Relaxed structures: P63/mmc Tl(10-11) on P-62m SrAs(10-10)

7 cells of Tl(10-11) on 3 of SrAs(10-10), with [1-10-1] along [1-210]; the film is strained by +2.2% and −2.0% in the plane and +0.1% along its normal. The learned potential PET-MAD placed the film on the substrate, for up to three pairs of terminations. DFT then relaxed up to 6 Å on each side of the interface, with the rest of the substrate held and the rest of the film rigid, and the same atoms of each slab alone.

The interface (As72Sr72Tl70), relaxed in r2SCAN+rVV10:
214
Lattice="0 8.2628 0 -18.7266 0 0 0 0 53.76" pbc="T T F"
Sr -15.605 2.33 6.973
Sr -9.363 2.33 6.973
Sr -3.121 2.33 6.973
As -17.48 0.028 7.066
As -13.738 0.028 7.06
As -11.238 0.028 7.066
As -7.496 0.028 7.06
As -4.996 0.028 7.066
As -1.254 0.028 7.06
Sr -12.484 5.605 7.202
Sr -6.241 5.605 7.202
Sr 0.001 5.605 7.202
As -16.86 4.143 9.259
As -14.348 4.144 9.257
As -10.617 4.143 9.259
As -8.106 4.144 9.257
As -4.375 4.143 9.259
As -1.864 4.144 9.257
Sr -12.488 1.588 9.414
Sr -6.246 1.588 9.414
Sr -0.003 1.588 9.414
Sr -15.606 7.087 9.353
Sr -9.364 7.087 9.353
Sr -3.122 7.087 9.353
Sr -12.484 5.413 11.566
Sr -6.242 5.413 11.566
Sr 0 5.413 11.566
As -17.45 0 11.731
As -13.761 0 11.731
As -11.208 0 11.731
As -7.519 0 11.731
As -4.966 0 11.731
As -1.277 0 11.731
Sr -15.605 2.665 11.886
Sr -9.363 2.665 11.886
Sr -3.121 2.665 11.886
Sr -15.605 6.796 13.961
Sr -9.363 6.796 13.961
Sr -3.121 6.796 13.961
As -17.45 4.131 14.116
As -13.761 4.131 14.116
As -11.208 4.131 14.116
As -7.519 4.131 14.116
As -4.966 4.131 14.116
As -1.277 4.131 14.116
Sr -12.484 1.282 14.281
Sr -6.242 1.282 14.281
Sr 0 1.282 14.281
As -16.851 0 16.501
As -14.36 0 16.501
As -10.609 0 16.501
As -8.118 0 16.501
As -4.367 0 16.501
As -1.875 0 16.501
Sr -15.605 2.934 16.501
Sr -9.363 2.934 16.501
Sr -3.121 2.934 16.501
Sr -12.484 5.699 16.501
Sr -6.242 5.699 16.501
Sr 0 5.699 16.501
Sr -12.484 1.282 18.722
Sr -6.242 1.282 18.722
Sr 0 1.282 18.722
As -17.45 4.131 18.887
As -13.761 4.131 18.887
As -11.208 4.131 18.887
As -7.519 4.131 18.887
As -4.966 4.131 18.887
As -1.277 4.131 18.887
Sr -15.605 6.796 19.042
Sr -9.363 6.796 19.042
Sr -3.121 6.796 19.042
Sr -15.605 2.665 21.116
Sr -9.363 2.665 21.116
Sr -3.121 2.665 21.116
As -17.45 0 21.272
As -13.761 0 21.272
As -11.208 0 21.272
As -7.519 0 21.272
As -4.966 0 21.272
As -1.277 0 21.272
Sr -12.484 5.413 21.437
Sr -6.242 5.413 21.437
Sr 0 5.413 21.437
Sr -12.484 1.568 23.657
Sr -6.242 1.568 23.657
Sr 0 1.568 23.657
As -16.851 4.131 23.657
As -14.36 4.131 23.657
As -10.609 4.131 23.657
As -8.118 4.131 23.657
As -4.367 4.131 23.657
As -1.875 4.131 23.657
Sr -15.605 7.065 23.657
Sr -9.363 7.065 23.657
Sr -3.121 7.065 23.657
Sr -12.484 5.413 25.878
Sr -6.242 5.413 25.878
Sr 0 5.413 25.878
As -17.45 0 26.042
As -13.761 0 26.042
As -11.208 0 26.042
As -7.519 0 26.042
As -4.966 0 26.042
As -1.277 0 26.042
Sr -15.605 2.665 26.198
Sr -9.363 2.665 26.198
Sr -3.121 2.665 26.198
Sr -15.605 6.796 28.272
Sr -9.363 6.796 28.272
Sr -3.121 6.796 28.272
As -17.45 4.131 28.428
As -13.761 4.131 28.428
As -11.208 4.131 28.428
As -7.519 4.131 28.428
As -4.966 4.131 28.428
As -1.277 4.131 28.428
Sr -12.484 1.282 28.592
Sr -6.242 1.282 28.592
Sr 0 1.282 28.592
As -16.861 0.006 30.845
As -8.133 0.003 30.816
Sr -15.602 2.898 30.789
Sr -9.388 2.902 30.787
Sr -12.483 5.724 30.758
Sr -6.247 5.744 30.75
Sr 0 5.742 30.755
As -14.351 8.262 30.813
As -10.636 8.261 30.83
Sr -3.137 2.899 30.857
As -4.381 8.259 30.855
As -1.877 8.251 30.886
As -17.446 4.083 33.027
As -7.546 4.114 33.011
Sr -12.508 1.234 33.119
Sr -6.319 1.303 33.068
As -13.735 4.104 33.078
As -11.237 4.075 33.134
As -1.208 4.093 33.105
Sr -18.72 1.26 33.17
As -5.074 4.119 33.154
Sr -15.552 6.645 33.228
Sr -9.379 6.655 33.229
Sr -3.182 6.612 33.322
Tl -12.447 6.156 35.256
Tl -3.788 1.28 35.384
Tl -15.591 3.502 35.505
Tl -17.968 5.978 35.467
Tl -6.633 6.919 35.516
Tl -8.876 4.197 35.639
Tl -14.634 0.491 35.81
Tl -1.474 3.55 35.94
Tl -12.031 2.991 36.017
Tl -9.888 0.266 36.057
Tl -4.652 4.407 36.141
Tl -17.797 0.836 36.449
Tl -6.925 1.805 36.464
Tl -2.056 7.028 36.518
Tl -15.205 6.216 37.733
Tl -17.685 3.803 38.192
Tl -12.552 0.283 38.327
Tl -7.123 4.908 38.328
Tl -10.542 5.873 38.339
Tl -4.678 7.42 38.266
Tl -1.775 1.387 38.402
Tl -9.803 2.55 38.458
Tl -13.332 3.737 38.775
Tl -7.827 8.102 38.813
Tl -15.74 1.137 38.895
Tl -4.971 2.352 38.889
Tl -2.399 4.777 38.881
Tl -18.344 6.984 38.893
Tl -10.302 0.289 40.954
Tl -18.328 1.469 40.954
Tl -7.627 2.649 40.954
Tl -15.652 3.83 40.954
Tl -4.951 5.01 40.954
Tl -12.977 6.191 40.954
Tl -2.276 7.371 40.954
Tl -5.466 0.092 41.417
Tl -13.492 1.272 41.417
Tl -2.791 2.453 41.417
Tl -10.816 3.633 41.417
Tl -0.116 4.814 41.417
Tl -8.141 5.994 41.417
Tl -16.167 7.174 41.417
Tl -8.113 0.491 43.591
Tl -16.139 1.672 43.591
Tl -5.438 2.852 43.591
Tl -13.464 4.032 43.591
Tl -2.763 5.213 43.591
Tl -10.788 6.393 43.591
Tl -0.087 7.574 43.591
Tl -3.31 0.275 44.047
Tl -11.335 1.456 44.047
Tl -0.634 2.636 44.047
Tl -8.66 3.817 44.047
Tl -16.686 4.997 44.047
Tl -5.985 6.177 44.047
Tl -14.011 7.358 44.047
Tl -5.926 0.661 46.279
Tl -13.951 1.841 46.279
Tl -3.25 3.022 46.279
Tl -11.276 4.202 46.279
Tl -0.575 5.383 46.279
Tl -8.601 6.563 46.279
Tl -16.627 7.743 46.279
Tl -1.155 0.49 46.724
Tl -9.181 1.67 46.724
Tl -17.207 2.851 46.724
Tl -6.506 4.031 46.724
Tl -14.531 5.212 46.724
Tl -3.83 6.392 46.724
Tl -11.856 7.572 46.724

The strained slab of P63/mmc Tl(10-11) alone (Tl70), relaxed in r2SCAN+rVV10:
70
Lattice="0 8.2628 0 -18.7266 0 0 0 0 25.6" pbc="T T F"
Tl -14.77 0.26 7.322
Tl -4.069 1.441 7.322
Tl -12.095 2.621 7.322
Tl -1.394 3.801 7.322
Tl -9.42 4.982 7.322
Tl -17.445 6.162 7.322
Tl -6.744 7.343 7.322
Tl -18.026 1.163 7.857
Tl -7.325 2.344 7.857
Tl -15.35 3.524 7.857
Tl -4.649 4.705 7.857
Tl -12.675 5.885 7.857
Tl -1.974 7.066 7.857
Tl -10 8.246 7.857
Tl -12.543 0.417 9.939
Tl -1.842 1.597 9.939
Tl -9.868 2.778 9.939
Tl -17.893 3.958 9.939
Tl -7.192 5.139 9.939
Tl -15.218 6.319 9.939
Tl -4.517 7.5 9.939
Tl -7.86 0.096 10.464
Tl -15.886 1.277 10.464
Tl -5.185 2.457 10.464
Tl -13.211 3.638 10.464
Tl -2.51 4.818 10.464
Tl -10.536 5.998 10.464
Tl -18.561 7.179 10.464
Tl -10.424 0.448 12.567
Tl -18.45 1.628 12.567
Tl -7.749 2.809 12.567
Tl -15.775 3.989 12.567
Tl -5.074 5.17 12.567
Tl -13.099 6.35 12.567
Tl -2.398 7.53 12.567
Tl -5.588 0.251 13.03
Tl -13.614 1.432 13.03
Tl -2.913 2.612 13.03
Tl -10.939 3.792 13.03
Tl -0.238 4.973 13.03
Tl -8.264 6.153 13.03
Tl -16.289 7.334 13.03
Tl -8.236 0.651 15.204
Tl -16.261 1.831 15.204
Tl -5.56 3.011 15.204
Tl -13.586 4.192 15.204
Tl -2.885 5.372 15.204
Tl -10.911 6.553 15.204
Tl -0.21 7.733 15.204
Tl -3.432 0.435 15.66
Tl -11.458 1.615 15.66
Tl -0.757 2.796 15.66
Tl -8.782 3.976 15.66
Tl -16.808 5.156 15.66
Tl -6.107 6.337 15.66
Tl -14.133 7.517 15.66
Tl -6.048 0.82 17.892
Tl -14.074 2.001 17.892
Tl -3.373 3.181 17.892
Tl -11.398 4.362 17.892
Tl -0.698 5.542 17.892
Tl -8.723 6.722 17.892
Tl -16.749 7.903 17.892
Tl -1.278 0.649 18.337
Tl -9.303 1.83 18.337
Tl -17.329 3.01 18.337
Tl -6.628 4.191 18.337
Tl -14.654 5.371 18.337
Tl -3.953 6.551 18.337
Tl -11.979 7.732 18.337
